Relaxed structures from a DFT study of interstitial Cl in Ta2O5 (C2/c)

They can include metastable forms and reference structures, such as a clean host or a free molecule. Learned potentials proposed many of the starting structures, and made any amorphous part.

A periodic cell (ClO50Ta20, charge +1), relaxed in DD-RSH-CAM:
71
Lattice="6.4114 -7.3006 0.0282 -7.7548 -2.4335 5.341 -5.068 -7.3006 -5.3974" pbc="T T T"
Ta -0.779 -13.352 -4.185
O -5.428 -6.769 -4.101
Ta -3.691 -10.989 -3.991
Ta -3.667 -6.119 -3.981
O -1.756 -14.915 -3.362
O -1.79 -10.05 -3.401
O -4.309 -9.485 -2.863
O 2.165 -11.95 -2.801
O -0.816 -12.404 -2.629
O -7.21 -9.981 -2.624
O -0.809 -7.58 -2.577
O -3.278 -11.788 -2.056
O 3.121 -9.42 -2.013
O -3.301 -6.985 -2.047
Ta -1.442 -10.812 -1.652
O 0.375 -10.282 -1.571
Ta -7.843 -8.495 -1.487
O -6.076 -12.712 -1.381
O -6.081 -7.838 -1.374
Ta -1.462 -6.115 -1.424
O 0.309 -5.43 -1.353
Ta -4.279 -13.332 -1.26
Ta 2.132 -10.958 -1.273
Ta -4.297 -8.525 -1.32
Ta 2.101 -6.068 -1.273
O -2.501 -9.38 -0.771
O -2.448 -14.261 -0.673
O -8.851 -11.812 -0.706
O 3.943 -6.974 -0.669
O -2.467 -4.558 -0.699
O -4.925 -14.841 -0.126
O -4.942 -9.989 -0.144
O 1.478 -7.545 -0.118
O -4.962 -5.105 -0.118
O 1.468 -2.681 -0.106
O -1.441 -12.07 -0.039
O -7.88 -14.322 0.059
O -7.86 -9.426 0.099
O -1.482 -7.073 0.113
O -1.485 -2.191 0.082
O -10.369 -10.066 0.612
O -3.973 -2.757 0.639
O -3.919 -12.492 0.658
O -3.95 -7.634 0.662
O 2.439 -5.193 0.661
Cl -0.78 -10.795 0.826
Ta -8.492 -10.9 1.168
Ta -8.6 -6.238 1.248
Ta -2.16 -3.652 1.227
O -6.749 -11.614 1.265
Ta -2.19 -8.499 1.262
O -6.764 -6.737 1.333
O -0.378 -4.338 1.302
Ta -4.971 -10.946 1.403
Ta -4.975 -6.101 1.421
O -0.284 -8.93 1.535
Ta 1.547 -8.444 1.458
O -3.214 -10.029 2.034
O -9.546 -7.702 1.984
O -3.128 -5.201 1.996
O -5.67 -9.493 2.54
O 0.88 -6.959 2.591
O -5.559 -4.651 2.608
O -8.588 -5.124 2.696
O -2.179 -7.546 2.789
O -4.629 -6.981 3.332
O -4.605 -2.092 3.356
Ta -2.814 -10.954 3.912
Ta -2.792 -6.033 3.913
O -1.018 -10.313 3.982
Ta -5.637 -3.62 4.115

A periodic cell (ClO50Ta20, net moment 1 μB), relaxed in DD-RSH-CAM:
71
Lattice="6.4114 -7.3006 0.0282 -7.7548 -2.4335 5.341 -5.068 -7.3006 -5.3974" pbc="T T T"
Ta -0.791 -13.48 -4.085
O -5.391 -6.754 -3.983
Ta -3.619 -10.948 -3.934
Ta -3.591 -6.139 -3.943
O -1.756 -14.983 -3.378
O -1.857 -10.056 -3.298
O -4.317 -9.489 -2.828
O 2.243 -11.994 -2.695
O -7.196 -10.012 -2.599
O -0.837 -7.57 -2.598
O -0.876 -12.532 -2.514
O -3.295 -11.852 -2.013
O 3.151 -9.433 -2.001
O -3.263 -7.001 -2.023
O -6.045 -12.734 -1.498
Ta -7.861 -8.542 -1.453
Ta -1.414 -6.075 -1.46
Ta -1.454 -10.984 -1.433
O 0.348 -10.355 -1.397
O -6.08 -7.876 -1.35
Ta -4.284 -13.394 -1.267
Ta -4.294 -8.508 -1.284
O 0.366 -5.437 -1.348
Ta 2.149 -10.956 -1.205
Ta 2.158 -6.073 -1.206
O -2.443 -14.286 -0.681
O -8.885 -11.845 -0.747
O -2.435 -9.418 -0.693
O 3.86 -7.168 -0.604
O -2.424 -4.559 -0.65
O -4.869 -10.001 -0.156
O -4.925 -14.878 -0.112
O 1.422 -7.541 -0.08
O -4.923 -5.122 -0.091
O 1.481 -2.712 -0.096
O -1.476 -11.912 0.136
O -7.927 -9.501 0.071
O -1.423 -7.072 0.061
O -1.406 -2.23 0.134
O -10.352 -10.101 0.641
O -3.947 -7.637 0.638
O -3.961 -12.516 0.65
O 2.554 -5.173 0.702
O -3.925 -2.771 0.655
Cl -7.274 -13.429 0.909
Ta -8.529 -11 1.224
Ta -2.083 -8.53 1.185
Ta -8.529 -6.112 1.206
O -0.316 -9.229 1.327
O -6.751 -6.774 1.3
Ta -2.082 -3.685 1.256
Ta -4.827 -10.885 1.437
Ta 1.44 -8.55 1.435
Ta -4.976 -6.131 1.425
O -0.316 -4.359 1.352
O -6.653 -11.213 1.461
O -3.062 -10.061 2.032
O -9.514 -7.661 1.963
O -3.128 -5.204 2.037
O -5.637 -4.629 2.548
O -5.462 -9.36 2.566
O -2.096 -7.476 2.647
O 0.842 -7.09 2.598
O -8.552 -5.163 2.766
O -4.619 -6.931 3.338
O -4.622 -2.128 3.335
Ta -2.777 -6.065 3.863
Ta -2.772 -11.002 3.957
O -1.005 -10.303 4.058
Ta -5.631 -3.662 4.084
O -2.787 -7.669 4.97

A periodic cell (ClO50Ta20, charge -1), relaxed in DD-RSH-CAM:
71
Lattice="6.4114 -7.3006 0.0282 -7.7548 -2.4335 5.341 -5.068 -7.3006 -5.3974" pbc="T T T"
Ta -0.781 -13.413 -4.114
O -5.394 -6.711 -4.069
Ta -3.647 -10.943 -3.921
Ta -3.563 -6.143 -3.936
O -1.754 -14.935 -3.328
O -1.835 -10.049 -3.301
O -4.314 -9.471 -2.812
O 2.26 -11.987 -2.71
O -7.195 -9.991 -2.607
O -0.813 -7.554 -2.606
O -0.866 -12.533 -2.478
O -3.313 -11.82 -1.97
O 3.193 -9.453 -2.028
O -3.256 -6.999 -2.04
O -6.097 -12.779 -1.453
Ta -7.852 -8.516 -1.458
Ta -1.289 -6.036 -1.453
Ta -1.435 -10.987 -1.449
O 0.362 -10.329 -1.405
O -6.062 -7.865 -1.355
Ta -4.327 -13.369 -1.272
Ta -4.265 -8.477 -1.276
O 0.47 -5.449 -1.318
Ta 2.163 -10.951 -1.224
Ta 2.371 -6.049 -1.138
O -2.443 -14.273 -0.685
O -8.883 -11.851 -0.738
O -2.422 -9.397 -0.684
O -2.395 -4.567 -0.658
O 3.834 -7.421 -0.448
O -4.879 -14.879 -0.106
O -4.854 -9.975 -0.127
O 1.427 -7.516 -0.083
O -4.92 -5.081 -0.14
O 1.505 -2.724 -0.101
O -1.473 -11.876 0.148
O -7.915 -9.498 0.068
O -1.41 -7.06 0.059
O -1.302 -2.327 0.132
O -10.342 -10.099 0.644
O -3.945 -7.606 0.635
O -3.888 -2.744 0.641
O -3.957 -12.508 0.655
Cl -7.289 -13.597 0.866
O 2.404 -5.223 0.874
Ta -8.507 -10.996 1.219
Ta -2.052 -8.533 1.176
O -6.771 -6.772 1.213
Ta -8.549 -6.099 1.174
O -0.289 -9.193 1.333
Ta -2.094 -3.708 1.275
Ta 1.484 -8.504 1.424
Ta -5.021 -6.112 1.379
O -0.33 -4.383 1.408
O -6.641 -11.248 1.451
Ta -4.819 -10.873 1.453
O -3.01 -10.072 2.037
O -9.488 -7.664 1.973
O -3.138 -5.207 2.051
O -5.655 -4.541 2.476
O -5.356 -9.368 2.632
O 0.828 -7.076 2.605
O -2.112 -7.502 2.681
O -8.519 -5.207 2.769
O -4.78 -6.792 3.204
O -4.607 -2.118 3.349
Ta -2.866 -6.141 3.874
Ta -2.738 -11.068 3.986
O -7.403 -3.006 4.046
Ta -5.617 -3.662 4.061
O -3.501 -7.745 4.76

A periodic cell (ClO50Ta20, charge +2, atomic moments summing to 0.9 μB), relaxed in r2SCAN:
71
Lattice="6.4114 -7.3006 0.0282 -7.7548 -2.4335 5.341 -5.068 -7.3006 -5.3974" pbc="T T T"
Ta -0.763 -13.35 -4.183
O -5.436 -6.844 -4.098
Ta -3.721 -11.004 -4.02
Ta -3.694 -6.118 -3.959
O -1.802 -10.06 -3.45
O -1.768 -14.924 -3.371
O -4.311 -9.491 -2.873
O 2.098 -11.923 -2.815
O -0.781 -12.437 -2.58
O -7.194 -9.992 -2.566
O -0.789 -7.594 -2.512
O -3.282 -11.8 -2.041
O 3.102 -9.396 -1.986
O -3.3 -6.975 -2.008
Ta -1.481 -10.815 -1.701
Ta -7.834 -8.479 -1.465
O -6.08 -12.631 -1.364
O 0.312 -10.236 -1.446
O -6.064 -7.781 -1.375
Ta -1.47 -6.099 -1.386
Ta -4.306 -13.336 -1.26
Ta 2.104 -10.944 -1.252
Ta -4.309 -8.533 -1.308
Ta 2.083 -6.045 -1.28
O 0.299 -5.365 -1.347
O -2.449 -14.227 -0.686
O -8.869 -11.769 -0.702
O -2.442 -9.403 -0.693
O 3.932 -6.95 -0.677
O -2.489 -4.527 -0.698
O -4.966 -10.014 -0.172
O 1.437 -7.565 -0.161
O -4.958 -14.86 -0.146
O -4.983 -5.126 -0.13
O 1.416 -2.692 -0.146
O -1.393 -12.01 0.017
O -7.855 -14.282 0.12
O -1.481 -2.166 0.143
O -7.832 -9.386 0.156
O -1.469 -7.025 0.193
O -3.926 -12.507 0.676
O -10.374 -10.076 0.653
O -3.979 -7.655 0.684
O 2.432 -5.211 0.681
O -4 -2.765 0.674
Cl -0.648 -10.869 1.011
Ta -8.482 -10.879 1.199
O -6.757 -11.68 1.296
Ta -2.234 -8.464 1.305
O -6.781 -6.77 1.338
Ta -8.623 -6.238 1.265
O -0.402 -4.407 1.309
Ta -2.164 -3.66 1.258
Ta -4.987 -10.962 1.408
Ta 1.564 -8.426 1.446
Ta -4.993 -6.112 1.434
O -0.323 -9.014 1.549
O -3.187 -10.049 2.019
O -9.57 -7.714 1.992
O -3.146 -5.213 2.002
O -5.676 -9.458 2.499
O 0.797 -6.964 2.551
O -5.591 -4.618 2.601
O -8.585 -5.144 2.753
O -2.173 -7.543 2.872
O -4.64 -6.941 3.365
O -4.614 -2.054 3.386
Ta -2.816 -10.945 3.942
O -1.027 -10.244 4
Ta -2.795 -5.989 3.951
Ta -5.649 -3.571 4.15
